Relaxed structures from a DFT study of CCCCC adsorbed on Ni-terminated δ-Ni2Si(100) (axes b < a < c)

They can include metastable forms and reference structures, such as a clean host or a free molecule. Learned potentials proposed many of the starting structures, and made any amorphous part.

A slab (C5Ni48Si24), relaxed in rev-vdW-DF2 with the first 32 atoms held:
77
Lattice="10.2355 0 0 -0.551 10.2207 0 0 0 22.5" pbc="T T F"
Ni 0.311 1.679 6
Ni 7.85 4.234 6
Ni 5.154 6.789 6
Ni 2.457 9.344 6
Ni 4.737 0.949 6.646
Ni 2.041 3.504 6.646
Ni 9.58 6.059 6.646
Ni 6.883 8.614 6.646
Si 9.008 0.055 6.872
Si 6.311 2.61 6.872
Si 3.615 5.165 6.872
Si 0.918 7.72 6.872
Si 2.542 1.332 7.232
Si -0.155 3.887 7.232
Si 7.384 6.443 7.232
Si 4.687 8.998 7.232
Ni 8.507 2.226 7.459
Ni 5.81 4.782 7.459
Ni 3.114 7.337 7.459
Ni 0.417 9.892 7.459
Ni 6.777 0.401 8.104
Ni 4.081 2.956 8.104
Ni 1.384 5.511 8.104
Ni 8.923 8.067 8.104
Ni 0.762 2.154 8.508
Ni 8.3 4.709 8.508
Ni 5.604 7.264 8.508
Ni 2.907 9.819 8.508
Ni 9.268 0.329 9.154
Ni 6.571 2.884 9.154
Ni 3.874 5.439 9.154
Ni 1.178 7.994 9.154
Si 2.296 3.764 9.267
Si 9.824 6.333 9.308
Si 5.005 1.218 9.366
Si 7.138 8.886 9.365
Si 8.715 2.462 9.791
Si 6.048 5.009 9.772
Si 3.361 7.586 9.766
Si 0.637 10.143 9.783
Ni 2.779 1.569 9.899
Ni 0.085 4.146 9.901
Ni 4.913 9.243 9.934
Ni 7.628 6.696 9.964
Ni 7.173 0.803 10.536
Ni 1.805 5.985 10.54
Ni 4.5 3.356 10.568
Ni 9.333 8.531 10.561
Ni 7.938 4.323 11.024
Ni 2.485 9.381 11.041
Ni 0.303 1.724 11.084
Ni 5.231 6.819 11.06
Ni 1.99 3.487 11.456
Ni 9.655 6.079 11.537
Ni 4.677 0.948 11.614
Ni 6.896 8.565 11.613
Si 3.645 5.132 11.934
Si 0.942 7.734 12.056
Si 2.496 1.32 12.207
Ni 8.362 2.188 12.195
Si 9.963 3.789 12.197
Ni 5.814 4.692 12.196
Ni 3.141 7.324 12.214
Ni 0.376 9.897 12.248
Si 8.924 0.005 12.26
Si 7.331 6.383 12.308
Si 4.697 8.99 12.258
Si 6.142 2.495 12.39
Ni 6.732 0.34 12.923
Ni 1.525 5.475 12.895
Ni 3.858 3.001 13.026
Ni 9.01 8.052 12.967
C 8.51 6.374 13.788
C 0.095 4.574 14
C 2.519 3.73 14.07
C 9.398 5.56 14.235
C 1.378 4.194 14.437

A slab (C5Ni48Si24), relaxed in rev-vdW-DF2 with the first 32 atoms held:
77
Lattice="10.2355 0 0 -0.551 10.2207 0 0 0 22.5" pbc="T T F"
Ni 0.311 1.679 6
Ni 7.85 4.234 6
Ni 5.154 6.789 6
Ni 2.457 9.344 6
Ni 4.737 0.949 6.646
Ni 2.041 3.504 6.646
Ni 9.58 6.059 6.646
Ni 6.883 8.614 6.646
Si 9.008 0.055 6.872
Si 6.311 2.61 6.872
Si 3.615 5.165 6.872
Si 0.918 7.72 6.872
Si 2.542 1.332 7.232
Si -0.155 3.887 7.232
Si 7.384 6.443 7.232
Si 4.687 8.998 7.232
Ni 8.507 2.226 7.459
Ni 5.81 4.782 7.459
Ni 3.114 7.337 7.459
Ni 0.417 9.892 7.459
Ni 6.777 0.401 8.104
Ni 4.081 2.956 8.104
Ni 1.384 5.511 8.104
Ni 8.923 8.067 8.104
Ni 0.762 2.154 8.508
Ni 8.3 4.709 8.508
Ni 5.604 7.264 8.508
Ni 2.907 9.819 8.508
Ni 9.268 0.329 9.154
Ni 6.571 2.884 9.154
Ni 3.874 5.439 9.154
Ni 1.178 7.994 9.154
Si 4.995 1.211 9.34
Si 2.291 3.76 9.312
Si 9.822 6.323 9.312
Si 7.131 8.886 9.34
Si 6.087 5.047 9.704
Si 3.376 7.614 9.746
Si 0.667 10.183 9.704
Si 8.748 2.481 9.806
Ni 0.08 4.136 9.935
Ni 2.792 1.606 9.955
Ni 7.644 6.707 9.955
Ni 4.93 9.254 9.969
Ni 7.205 0.853 10.53
Ni 4.614 3.401 10.563
Ni 1.811 5.962 10.562
Ni 9.338 8.623 10.563
Ni 5.236 6.748 11.028
Ni 2.412 9.425 11.028
Ni 0.376 1.596 11.134
Ni 7.763 4.294 11.133
Ni 4.709 0.936 11.588
Ni 2.037 3.495 11.572
Ni 9.57 6.055 11.572
Ni 6.871 8.586 11.587
Si 3.663 5.134 11.763
Si 0.884 7.767 11.763
Si 8.949 0.005 12.186
Ni 8.49 2.209 12.226
Si 6.264 2.549 12.186
Si -0.187 3.854 12.235
Ni 3.141 7.366 12.193
Si 2.528 1.288 12.299
Si 7.34 6.427 12.299
Si 4.695 9.007 12.31
Ni 5.752 4.761 12.663
Ni 0.399 9.833 12.662
Ni 6.762 0.385 12.89
Ni 4.064 2.926 12.985
Ni 1.315 5.44 13.02
Ni 8.892 8.049 12.985
C 4.122 4.635 13.782
C 0.361 8.2 13.78
C 2.522 6.713 14.039
C 3.154 5.505 14.076
C 1.28 7.278 14.075

A slab (C5Ni48Si24), relaxed in rev-vdW-DF2 with the first 32 atoms held:
77
Lattice="10.2355 0 0 -0.551 10.2207 0 0 0 22.5" pbc="T T F"
Ni 0.311 1.679 6
Ni 7.85 4.234 6
Ni 5.154 6.789 6
Ni 2.457 9.344 6
Ni 4.737 0.949 6.646
Ni 2.041 3.504 6.646
Ni 9.58 6.059 6.646
Ni 6.883 8.614 6.646
Si 9.008 0.055 6.872
Si 6.311 2.61 6.872
Si 3.615 5.165 6.872
Si 0.918 7.72 6.872
Si 2.542 1.332 7.232
Si -0.155 3.887 7.232
Si 7.384 6.443 7.232
Si 4.687 8.998 7.232
Ni 8.507 2.226 7.459
Ni 5.81 4.782 7.459
Ni 3.114 7.337 7.459
Ni 0.417 9.892 7.459
Ni 6.777 0.401 8.104
Ni 4.081 2.956 8.104
Ni 1.384 5.511 8.104
Ni 8.923 8.067 8.104
Ni 0.762 2.154 8.508
Ni 8.3 4.709 8.508
Ni 5.604 7.264 8.508
Ni 2.907 9.819 8.508
Ni 9.268 0.329 9.154
Ni 6.571 2.884 9.154
Ni 3.874 5.439 9.154
Ni 1.178 7.994 9.154
Si 2.289 3.766 9.26
Si 7.141 8.887 9.336
Si 5.013 1.214 9.4
Si 9.829 6.349 9.4
Si 8.712 2.48 9.798
Si 6.062 5.011 9.785
Si 3.329 7.601 9.785
Si 0.66 10.11 9.798
Ni 2.789 1.57 9.911
Ni 0.07 4.147 9.911
Ni 7.621 6.694 9.936
Ni 4.925 9.248 9.936
Ni 7.208 0.81 10.537
Ni 9.308 8.519 10.537
Ni 4.57 3.34 10.558
Ni 1.741 6.021 10.558
Ni 0.3 1.667 11.034
Ni 5.175 6.812 11.044
Ni 7.902 4.331 11.065
Ni 2.551 9.401 11.065
Ni 1.973 3.433 11.455
Ni 6.847 8.576 11.555
Ni 4.736 1.01 11.68
Si 3.584 5.133 11.657
Ni 9.64 6.061 11.68
Si 8.969 0.014 12.195
Si 2.49 1.313 12.241
Ni 8.426 2.217 12.206
Si -0.171 3.834 12.241
Ni 0.412 9.811 12.206
Ni 5.774 4.754 12.324
Si 7.374 6.427 12.271
Ni 3.088 7.299 12.324
Si 4.673 8.987 12.271
Si 6.245 2.492 12.731
Si 0.804 7.648 12.731
Ni 6.798 0.304 12.914
Ni 8.825 8.082 12.914
Ni 3.836 3.1 12.963
Ni 1.541 5.275 12.963
C 5.491 3.583 14.001
C 1.933 6.953 14.001
C 4.527 4.308 14.533
C 2.71 6.031 14.532
C 3.546 5.093 14.9

A slab (C5Ni48Si24), relaxed in rev-vdW-DF2 with the first 32 atoms held:
77
Lattice="10.2355 0 0 -0.551 10.2207 0 0 0 22.5" pbc="T T F"
Ni 0.311 1.679 6
Ni 7.85 4.234 6
Ni 5.154 6.789 6
Ni 2.457 9.344 6
Ni 4.737 0.949 6.646
Ni 2.041 3.504 6.646
Ni 9.58 6.059 6.646
Ni 6.883 8.614 6.646
Si 9.008 0.055 6.872
Si 6.311 2.61 6.872
Si 3.615 5.165 6.872
Si 0.918 7.72 6.872
Si 2.542 1.332 7.232
Si -0.155 3.887 7.232
Si 7.384 6.443 7.232
Si 4.687 8.998 7.232
Ni 8.507 2.226 7.459
Ni 5.81 4.782 7.459
Ni 3.114 7.337 7.459
Ni 0.417 9.892 7.459
Ni 6.777 0.401 8.104
Ni 4.081 2.956 8.104
Ni 1.384 5.511 8.104
Ni 8.923 8.067 8.104
Ni 0.762 2.154 8.508
Ni 8.3 4.709 8.508
Ni 5.604 7.264 8.508
Ni 2.907 9.819 8.508
Ni 9.268 0.329 9.154
Ni 6.571 2.884 9.154
Ni 3.874 5.439 9.154
Ni 1.178 7.994 9.154
Si 2.297 3.755 9.229
Si 9.823 6.329 9.33
Si 5.005 1.208 9.375
Si 7.126 8.894 9.358
Si 3.368 7.607 9.742
Si 0.658 10.157 9.734
Si 8.738 2.474 9.799
Si 6.064 5.024 9.78
Ni 2.786 1.563 9.922
Ni 0.09 4.142 9.88
Ni 7.635 6.709 9.938
Ni 4.921 9.253 9.984
Ni 7.181 0.857 10.542
Ni 4.566 3.319 10.569
Ni 1.824 5.985 10.559
Ni 9.337 8.597 10.563
Ni 7.963 4.345 11.033
Ni 5.177 6.846 11.045
Ni 0.314 1.597 11.118
Ni 2.433 9.344 11.05
Ni 2.018 3.427 11.414
Ni 4.656 0.925 11.641
Ni 9.653 6.059 11.605
Ni 6.89 8.59 11.607
Si 3.658 5.116 11.778
Si 0.896 7.763 11.845
Si 8.924 0.04 12.196
Ni 8.407 2.248 12.225
Si -0.154 3.816 12.182
Ni 5.863 4.757 12.201
Si 2.495 1.312 12.267
Si 7.437 6.465 12.284
Si 4.66 8.959 12.318
Si 6.15 2.511 12.359
Ni 3.09 7.273 12.433
Ni 0.386 9.9 12.604
Ni 6.734 0.354 12.904
Ni 1.542 5.231 12.93
Ni 3.909 3.068 13.015
Ni 8.954 8.104 13.016
C 0.431 8.444 13.85
C 3.154 4.242 14.219
C 2.254 6.631 14.223
C 1.318 7.598 14.307
C 2.674 5.378 14.612
